Relaxed point defects in TiZr2GeO8 (I-42m)

Each is one defect in a periodic cell, named by the atoms that it adds and removes. Nearby atoms may have rearranged, and its site needn't be the most stable one. Unless it was free, the lattice is the bulk crystal's, which may come from another functional.

Ge in place of one O atom (Ge9O63Ti8Zr16, charge +3, atomic moments summing to 0.8 μB), loosely relaxed in r2SCAN:
96
Lattice="-9.9488 0 0 0 -9.9488 0 -4.9744 -4.9744 10.094" pbc="T T T"
Ti -9.959 -9.969 0.046
Ge -2.505 -7.453 0.006
Ti -5.074 -5.072 0.012
Ti -9.895 -4.916 0.003
Ge -7.406 -2.462 0.009
Ge -7.449 -7.441 0.053
O -6.423 -8.62 0.923
O -6.462 -3.665 0.943
O -1.429 -3.553 0.922
O -8.529 -1.417 0.944
O -3.559 -1.429 0.894
O -1.483 -8.519 1.013
O -3.638 -6.459 0.96
O -8.577 -6.431 1.01
O -1.017 -5.942 1.426
O -4.049 -4.055 1.371
O -5.953 -1.095 1.352
O -4.106 -9.069 1.48
O -6.007 -6.029 1.513
O -9.042 -4.058 1.54
O -0.973 -0.958 1.515
O -9.05 -9.058 1.727
Zr -7.344 -10.008 2.387
Zr -2.553 -5.034 2.439
Zr -5.062 -2.593 2.44
Zr -2.615 -10.036 2.469
Zr -4.987 -7.563 2.543
Zr -10.064 -7.433 2.473
Zr -7.562 -5.114 2.524
Zr -10.057 -2.529 2.5
O -3.596 -11.584 3.421
O -6.628 -8.364 3.459
O -3.437 -6.578 3.505
O -11.567 -3.566 3.453
O -6.588 -3.523 3.478
O -8.497 -11.531 3.554
O -11.368 -8.682 3.643
O -8.475 -6.721 3.578
O -11.28 -11.264 4.021
O -6.075 -10.959 4.042
O -11.056 -6.109 4.041
O -3.962 -8.911 4.081
O -6.059 -6.001 4.119
O -8.95 -4.059 4.135
O -3.986 -3.946 4.051
Ge -8.527 -9.868 4.896
Ti -7.639 -2.809 4.926
Ti -2.656 -2.612 4.881
Ge -10.791 -9.893 5.034
Ti -7.255 -7.273 5.096
Ti -2.615 -7.317 5.109
Ge -5.048 -4.909 5.125
Ge -4.98 -10.021 5.179
Ge -10.106 -5.083 5.202
O -3.423 -10.836 5.83
O -5.983 -8.614 5.913
O -11.056 -3.694 5.931
O -8.793 -6.078 6.006
O -3.86 -5.95 5.984
O -6.098 -3.744 6.008
O -8.204 -11.193 6.068
O -11.197 -8.506 6.085
O -8.435 -8.562 6.331
O -11.313 -6.17 6.466
O -3.475 -3.35 6.543
O -10.999 -10.99 6.564
O -5.802 -10.961 6.633
O -3.481 -8.293 6.607
O -6.402 -6.309 6.576
O -8.493 -3.522 6.55
Zr -9.911 -7.452 7.546
Zr -9.917 -12.386 7.592
Zr -12.441 -9.848 7.63
Zr -4.965 -7.389 7.62
Zr -12.448 -4.883 7.599
Zr -7.474 -4.915 7.644
Zr -4.936 -12.415 7.701
Zr -7.338 -9.938 7.686
O -10.89 -13.929 8.547
O -5.931 -13.934 8.639
O -8.966 -10.84 8.602
O -10.812 -8.984 8.607
O -5.813 -8.964 8.615
O -9.034 -5.863 8.55
O -13.974 -5.839 8.581
O -13.905 -10.87 8.656
O -8.357 -8.372 8.874
O -11.386 -6.414 9.023
O -8.54 -13.477 9.124
O -11.38 -11.385 9.123
O -6.439 -11.39 9.08
O -13.461 -8.491 9.15
O -13.512 -13.477 9.212
O -6.356 -6.329 9.155
Ti -9.954 -4.986 10.017
Ge -7.429 -7.433 10.055

Ge in place of one O atom (Ge9O63Ti8Zr16, charge +5, atomic moments summing to 0.8 μB), loosely relaxed in r2SCAN:
96
Lattice="-9.9488 0 0 0 -9.9488 0 -4.9744 -4.9744 10.094" pbc="T T T"
Ge -8.839 -9.846 0.007
Ti -1.513 -9.845 0.032
Ti -9.941 -4.951 0.035
Ge -2.531 -2.625 0.038
Ge -7.322 -2.589 0.058
Ge -7.414 -7.26 0.164
O -3.152 -1.068 0.806
O -8.793 -6.41 0.933
O -6.296 -3.806 0.947
O -3.72 -6.218 1.047
O -1.27 -3.416 0.983
O -8.334 -1.42 1.048
O -7.694 -8.857 1.133
O -1.617 -8.255 1.095
O -3.819 -3.7 1.328
O -4.331 -8.94 1.514
O -6.327 -6.486 1.51
O -8.929 -3.968 1.544
O -5.798 -1.031 1.509
O -10.754 -10.622 1.639
O -1.033 -5.783 1.557
Zr -9.965 -2.469 2.542
Zr -10.065 -7.324 2.626
Zr -7.518 -5.033 2.569
Zr -2.513 -4.897 2.571
Zr -5.033 -2.562 2.603
Zr -2.602 -9.879 2.717
Zr -4.913 -7.421 2.681
Zr -7.326 -10.095 2.787
O -3.488 -11.497 3.519
O -6.595 -3.422 3.494
O -11.546 -8.35 3.605
O -8.402 -6.591 3.572
O -3.374 -6.47 3.596
O -11.482 -3.407 3.594
O -8.439 -11.543 3.66
O -9.052 -9.06 3.681
O -6.485 -8.449 3.651
O -5.987 -5.977 4.049
O -3.966 -3.918 4.01
O -11.135 -10.985 4.131
O -3.91 -8.879 4.14
O -10.966 -6.019 4.089
O -8.872 -3.934 4.098
O -6.011 -11.052 4.154
Ti -2.505 -12.382 5.024
Ge -9.952 -9.924 4.971
Ge -4.966 -9.946 5.111
Ti -12.397 -7.432 5.128
Ti -7.339 -7.391 5.081
Ge -9.923 -4.963 5.075
Ge -4.931 -4.964 5.093
Ti -7.476 -2.53 5.101
O -3.879 -11.01 6.02
O -10.971 -8.825 5.96
O -8.794 -6.007 5.986
O -3.839 -6.004 6.048
O -6.078 -3.892 5.952
O -8.951 -10.937 6.069
O -5.963 -8.871 6.1
O -10.95 -3.893 6.073
O -8.356 -8.418 6.372
O -11.4 -6.455 6.546
O -6.385 -6.484 6.502
O -3.458 -3.456 6.46
O -11.528 -11.504 6.574
O -6.511 -11.495 6.575
O -3.378 -8.366 6.598
O -8.43 -3.378 6.606
Zr -7.466 -4.967 7.394
Zr -10.014 -12.365 7.545
Zr -7.379 -9.928 7.508
Zr -9.896 -7.488 7.475
Zr -12.318 -4.875 7.452
Zr -4.94 -12.401 7.594
Zr -12.449 -9.942 7.575
Zr -4.901 -7.45 7.642
O -5.827 -14.054 8.507
O -10.757 -9.093 8.483
O -8.938 -5.989 8.49
O -13.952 -10.855 8.569
O -5.886 -8.984 8.605
O -13.696 -5.921 8.618
O -8.767 -11.157 8.703
O -10.774 -13.945 8.79
O -13.31 -13.344 9.014
O -8.495 -8.615 9.026
O -11.302 -11.317 9.146
O -6.448 -6.505 9.069
O -6.295 -11.354 9.181
O -13.42 -8.532 9.172
O -11.178 -6.546 9.19
O -8.162 -13.792 9.315
Ge -7.645 -12.163 10.026
Ti -9.865 -9.843 9.982
Ti -9.819 -5.14 10.011

Ge in place of one Zr atom (Ge9O64Ti8Zr15, charge -1, atomic moments summing to 0.9 μB), loosely relaxed in r2SCAN:
96
Lattice="-9.9488 0 0 0 -9.9488 0 -4.9744 -4.9744 10.094" pbc="T T T"
Ti -0.08 -9.928 0.005
Ti -9.871 -4.993 0.003
Ge -2.464 -2.524 0.046
Ge -7.486 -2.449 0.045
O -1.548 -8.708 0.84
O -8.404 -6.212 0.838
O -6.45 -8.529 0.953
O -3.502 -6.392 0.952
O -1.432 -3.68 0.961
O -6.405 -3.548 0.959
O -3.546 -1.426 0.96
O -8.52 -1.294 0.959
O -4.07 -9.019 1.518
O -5.881 -5.904 1.52
O -8.996 -3.964 1.525
O -4.021 -4.041 1.538
O -0.954 -1.008 1.528
O -5.93 -0.933 1.533
O -9.117 -8.811 1.628
O -0.836 -6.11 1.627
Zr -7.501 -9.911 2.544
Zr -2.451 -9.907 2.496
Ge -9.95 -7.46 2.519
Zr -4.977 -7.463 2.483
Zr -7.501 -5.013 2.496
Zr -2.449 -5.01 2.546
Zr -4.977 -2.487 2.521
Zr -9.95 -2.487 2.558
O -11.296 -8.296 3.416
O -8.6 -6.629 3.413
O -8.391 -11.532 3.52
O -3.419 -11.482 3.505
O -6.451 -8.416 3.514
O -3.496 -6.51 3.511
O -11.507 -3.391 3.523
O -6.528 -3.445 3.506
O -11.017 -10.96 4.088
O -6.035 -11.008 4.081
O -3.782 -8.892 4.081
O -6.168 -6.032 4.082
O -8.882 -3.962 4.086
O -3.913 -3.916 4.083
O -8.696 -9.01 4.204
O -11.2 -5.914 4.203
Ti -2.5 -12.402 5.048
Ge -4.938 -9.925 4.995
Ti -7.484 -7.54 5.037
Ti -12.416 -7.38 5.037
Ge -5.013 -4.998 4.996
Ti -7.451 -2.518 5.048
Ge -9.927 -9.951 5.079
Ge -9.971 -4.972 5.077
O -8.904 -11.073 6.022
O -3.906 -11.022 5.96
O -6.024 -8.889 5.971
O -10.994 -8.838 5.974
O -8.901 -6.085 5.97
O -3.927 -6.035 5.97
O -10.995 -3.85 6.022
O -6.044 -3.901 5.962
O -11.493 -11.454 6.55
O -8.408 -3.47 6.548
O -6.53 -11.508 6.569
O -8.394 -8.421 6.627
O -3.427 -8.39 6.574
O -11.502 -6.499 6.626
O -6.521 -6.532 6.576
O -3.419 -3.414 6.567
Zr -9.948 -12.435 7.567
Zr -4.975 -12.435 7.556
Zr -7.43 -9.953 7.583
Zr -12.432 -9.916 7.553
Zr -9.948 -7.462 7.581
Zr -4.975 -7.46 7.568
Zr -12.468 -4.969 7.583
Zr -7.466 -5.006 7.553
O -5.935 -13.99 8.508
O -13.963 -10.881 8.507
O -10.93 -13.979 8.584
O -8.967 -10.893 8.584
O -10.876 -9.018 8.566
O -5.904 -9.008 8.56
O -13.994 -5.914 8.558
O -9.02 -5.907 8.566
O -8.585 -13.481 9.111
O -11.312 -11.39 9.112
O -13.547 -13.482 9.163
O -6.353 -11.388 9.162
O -13.496 -8.51 9.163
O -8.535 -8.531 9.175
O -11.363 -6.393 9.173
O -6.4 -6.412 9.166
Ge -7.466 -12.457 10.056
Ge -12.434 -12.413 10.057
Ti -9.918 -9.938 10.089
Ti -9.98 -4.987 10.086

Ge in place of one Ti atom (Ge9O64Ti7Zr16, charge -2), loosely relaxed in r2SCAN:
96
Lattice="-9.9488 0 0 0 -9.9488 0 -4.9744 -4.9744 10.094" pbc="T T T"
Ge -0.054 -9.946 0.005
Ge -7.475 -7.47 0
Ge -2.493 -7.46 0.013
Ti -0.012 -4.974 0
Ge -7.476 -2.477 0
Ti -4.979 -0.001 0.001
O -6.343 -8.516 0.907
O -8.528 -6.342 0.905
O -6.39 -3.577 0.929
O -1.439 -3.596 0.913
O -3.596 -1.431 0.914
O -3.582 -6.386 0.951
O -1.493 -8.476 1.075
O -8.444 -1.517 1.127
O -4.043 -9.029 1.546
O -5.927 -5.921 1.517
O -0.939 -5.92 1.543
O -4.037 -4.031 1.493
O -8.85 -8.845 1.615
O -9.054 -4.057 1.556
O -1.071 -1.066 1.637
O -5.902 -0.912 1.554
Zr -7.476 -9.975 2.55
Zr -4.978 -7.468 2.508
Zr -7.471 -4.97 2.502
Zr -2.501 -4.984 2.503
Zr -4.991 -2.496 2.495
Zr -2.502 -9.943 2.56
Zr -9.964 -7.466 2.553
Zr -9.937 -2.493 2.557
O -3.462 -11.508 3.518
O -6.516 -8.399 3.521
O -3.4 -6.561 3.48
O -8.406 -6.503 3.518
O -11.516 -3.448 3.519
O -6.593 -3.368 3.455
O -11.453 -8.456 3.619
O -8.496 -11.417 3.656
O -6.044 -6.024 4.037
O -3.95 -3.93 4.007
O -6.065 -11.023 4.113
O -3.914 -8.878 4.108
O -11.031 -6.049 4.109
O -8.887 -3.899 4.113
O -11.07 -11.041 4.194
O -8.879 -8.854 4.171
Ge -4.99 -9.949 5.046
Ti -7.463 -7.452 5.03
Ge -9.963 -4.972 5.048
Ge -4.983 -4.972 5.021
Ti -2.504 -2.49 5.028
Ti -7.476 -12.432 5.067
Ge -9.957 -9.954 5.074
Ti -12.432 -7.471 5.065
O -3.902 -6.067 5.924
O -6.092 -3.879 5.899
O -3.912 -11.022 5.981
O -6.057 -8.871 5.985
O -8.887 -6.045 5.984
O -11.038 -3.899 5.984
O -8.919 -10.995 6.085
O -11.014 -8.899 6.059
O -3.518 -3.503 6.438
O -6.475 -6.463 6.475
O -11.564 -11.552 6.639
O -6.54 -11.475 6.575
O -8.371 -8.36 6.613
O -3.431 -8.42 6.573
O -11.489 -6.524 6.574
O -8.436 -3.416 6.574
Zr -4.961 -12.431 7.538
Zr -4.99 -7.455 7.543
Zr -7.474 -4.981 7.536
Zr -12.452 -4.946 7.545
Zr -9.965 -12.429 7.599
Zr -12.446 -9.954 7.593
Zr -7.476 -9.938 7.592
Zr -9.95 -7.455 7.588
O -10.876 -14.012 8.542
O -6.048 -13.852 8.457
O -14.027 -10.867 8.538
O -5.911 -9.005 8.549
O -13.819 -6.08 8.478
O -9.016 -5.893 8.546
O -9.01 -10.892 8.599
O -10.902 -9.002 8.577
O -13.418 -13.407 8.969
O -6.466 -6.45 9.018
O -8.554 -8.537 9.142
O -8.57 -13.492 9.179
O -11.362 -11.346 9.166
O -6.414 -11.326 9.181
O -13.501 -8.581 9.189
O -11.314 -6.409 9.189
Ti -9.97 -9.948 10.092
Ge -7.466 -7.463 10.08
